Relaxed structures: R-3m BaTiF6(10-10) on I41/a CaMoO4(001)

1 cell of BaTiF6(10-10) on 2 of CaMoO4(001), with [0001] along [110]; the film is strained by +2.6% and +0.3% in the plane and −0.4% along its normal. The learned potential PET-MAD placed the film on the substrate, for up to three pairs of terminations. DFT then relaxed up to 6 Å on each side of the interface, with the rest of the substrate held and the rest of the film rigid, and the same atoms of each slab alone.

The interface (9 Ba, 14 Ca, 54 F, 14 Mo, 56 O and 9 Ti atoms), relaxed in r2SCAN+rVV10:
156
Lattice="5.2092 5.2092 0 -5.2092 5.2092 0 0 0 53.76" pbc="T T F"
O -0.882 1.164 7.137
O 0.876 4.057 7.135
O -0.882 6.373 7.137
O 0.876 9.266 7.135
Mo -0.004 0.004 8.111
Mo -0.004 5.213 8.111
Ca 2.602 2.605 8.164
Ca 2.602 7.814 8.164
O -1.286 4.317 9.013
O 3.923 4.317 9.013
O -3.926 6.103 9.014
O 1.283 6.103 9.014
O -1.254 1.758 9.95
O -1.254 6.967 9.95
O 1.255 3.451 9.952
O 1.255 8.66 9.952
Mo 0 2.604 10.892
Ca -2.607 5.21 10.887
Ca 2.603 5.21 10.887
Mo 0 7.814 10.892
O 0.802 1.357 11.864
O -0.803 3.852 11.863
O 0.802 6.566 11.864
O -0.803 9.061 11.863
O -3.404 3.867 12.773
O 1.805 3.866 12.773
O -1.805 6.552 12.773
O 3.404 6.552 12.773
Ca 0 0 13.741
Mo -2.605 2.605 13.741
Mo 2.605 2.605 13.741
Ca 0 5.209 13.741
O 1.343 1.805 14.709
O -1.343 3.404 14.709
O 1.343 7.015 14.709
O -1.343 8.613 14.709
O -3.866 4.41 15.599
O 1.343 4.41 15.599
O -1.343 6.008 15.599
O 3.866 6.008 15.599
Ca 0 2.605 16.567
Mo -2.605 5.209 16.567
Mo 2.605 5.209 16.567
Ca 0 7.814 16.567
O -1.805 3.947 17.535
O 3.404 3.947 17.535
O -3.404 6.471 17.535
O 1.805 6.471 17.535
O -0.799 1.262 18.425
O 0.799 3.947 18.425
O -0.799 6.471 18.425
O 0.799 9.156 18.425
Mo 0 0 19.393
Ca -2.605 2.605 19.393
Ca 2.605 2.605 19.393
Mo 0 5.209 19.393
O -1.262 4.41 20.361
O 3.947 4.41 20.361
O -3.947 6.008 20.361
O 1.262 6.008 20.361
O -1.252 1.792 21.228
O 1.261 3.405 21.241
O -1.243 7.02 21.274
O 1.249 8.619 21.273
Mo -0.001 2.598 22.194
Ca -2.61 5.22 22.238
Ca 2.609 5.203 22.221
Mo 0.001 7.823 22.253
O -0.828 3.853 23.145
O 0.828 1.37 23.172
O 0.847 6.579 23.213
O -0.815 9.078 23.213
O 3.459 6.455 24.05
O -3.453 3.881 24.11
O 1.791 3.978 24.106
O -1.754 6.582 24.077
Mo 2.679 2.71 25.012
Ca -0.085 5.163 24.965
Mo 2.563 7.714 24.957
Ca -5.109 5.288 25.052
O -1.391 3.246 25.892
O 1.436 1.99 25.978
O 1.389 6.88 26.006
O -1.327 8.728 26.049
F -1.392 5.737 26.821
F -3.946 4.747 27.069
F -2.469 3.129 28.257
Ti -2.462 4.952 28.254
Ba 0.065 7.653 28.294
F -2.635 6.775 28.754
F -0.644 1.287 28.938
F -0.784 4.878 29.063
F 1.822 5.884 29.378
F 3.604 4.091 29.556
F -3.535 4.698 29.754
Ti 3.481 5.841 30.267
Ba 0.934 3.149 30.356
F -1.959 2.37 30.936
F 0.022 7.522 30.977
F -0.17 0.521 31.29
F -0.67 4.987 31.721
F 2.565 5.026 31.718
F -2.507 6.789 31.678
Ba -3.43 4.113 32.437
Ti -0.796 6.696 32.456
F 0.837 3.191 33.063
F 0.918 6.658 33.189
F -0.985 8.407 33.193
F 0.234 0.653 33.808
F -1.663 2.404 33.81
F -1.585 5.87 33.937
Ti 0.061 2.36 34.556
Ba 2.668 4.966 34.556
F -3.504 4.059 35.175
F 1.786 2.317 35.301
F -0.117 4.066 35.305
F 1.103 6.73 35.92
F -0.795 8.481 35.922
F -0.717 1.529 36.049
Ba -1.673 5.834 36.669
Ti 0.929 8.437 36.668
F 2.574 4.928 37.287
F -2.555 3.186 37.413
F -4.458 4.934 37.417
F 1.971 2.389 38.032
F 0.074 4.14 38.034
F 0.151 7.607 38.161
Ba -0.805 1.493 38.781
Ti 1.797 4.096 38.78
F -1.767 5.796 39.399
F 3.522 4.054 39.525
F 1.619 5.803 39.529
F -2.37 3.257 40.144
F -4.267 5.008 40.146
F 1.019 3.266 40.273
Ti -2.542 4.961 40.876
Ba 0.035 7.568 40.949
F -0.832 4.867 41.628
F -2.686 6.654 41.647
F -0.789 1.483 41.664
F 3.694 4.172 42.235
F 1.885 6.044 42.216
F -3.345 4.129 42.371
Ba 0.941 3.246 43.026
Ti 3.516 5.822 43.088
F -0.083 7.442 43.645
F -0.008 0.483 43.944
F -1.785 2.302 43.942
F -0.668 4.937 44.428
F 2.611 4.949 44.404
F -2.586 6.818 44.427
Ba -3.455 4.052 44.981
Ti -0.837 6.683 45.241
F 0.87 6.669 45.917
F -0.924 8.383 45.905
F -1.735 5.759 46.566

The strained slab of R-3m BaTiF6(10-10) alone (9 Ba, 54 F and 9 Ti atoms), relaxed in r2SCAN+rVV10:
72
Lattice="5.2092 5.2092 0 -5.2092 5.2092 0 0 0 33.6" pbc="T T F"
F -1.597 5.894 6.932
F -2.477 3.269 7.581
F -4.218 5.043 7.604
Ti -2.502 4.978 8.257
Ba 0.113 7.623 8.492
F -0.75 1.529 9.075
F -0.755 4.808 9.055
F -2.64 6.721 9.079
F 3.647 4.159 9.528
F 1.865 5.983 9.545
F -3.258 4.217 9.848
Ti 3.559 5.849 10.387
Ba 0.935 3.205 10.47
F -0.004 7.536 11.097
F -0.013 0.404 11.243
F -1.825 2.285 11.248
F -0.654 5.005 11.825
F 2.661 4.974 11.813
F -2.515 6.791 11.852
Ba -3.379 4.092 12.546
Ti -0.799 6.699 12.595
F 0.847 3.186 13.195
F 0.927 6.654 13.321
F -0.976 8.402 13.325
F 0.244 0.648 13.94
F -1.653 2.399 13.943
F -1.576 5.865 14.069
Ti 0.07 2.355 14.688
Ba 2.677 4.961 14.689
F -3.494 4.054 15.307
F 1.795 2.312 15.433
F -0.108 4.061 15.437
F 1.112 6.725 16.052
F -0.785 8.476 16.055
F -0.708 1.524 16.181
Ba -1.664 5.829 16.801
Ti 0.938 8.432 16.8
F 2.583 4.923 17.419
F -2.546 3.181 17.545
F -4.449 4.929 17.549
F 1.98 2.384 18.164
F 0.083 4.135 18.167
F 0.16 7.602 18.293
Ba -0.796 1.488 18.913
Ti 1.807 4.091 18.913
F -1.758 5.791 19.531
F 3.532 4.049 19.657
F 1.629 5.798 19.661
F -2.361 3.252 20.276
F -4.258 5.003 20.279
F 1.029 3.261 20.405
Ti -2.533 4.956 21.009
Ba 0.044 7.563 21.081
F -0.78 1.478 21.796
F -0.822 4.862 21.761
F -2.677 6.649 21.779
F 1.895 6.039 22.348
F 3.704 4.167 22.367
F -3.336 4.124 22.503
Ba 0.95 3.241 23.158
Ti 3.525 5.817 23.22
F -0.074 7.437 23.777
F 0.001 0.478 24.076
F -1.776 2.297 24.074
F 2.621 4.945 24.536
F -0.659 4.932 24.561
F -2.576 6.813 24.559
Ba -3.446 4.047 25.113
Ti -0.828 6.678 25.374
F 0.879 6.664 26.049
F -0.915 8.378 26.037
F -1.725 5.754 26.699
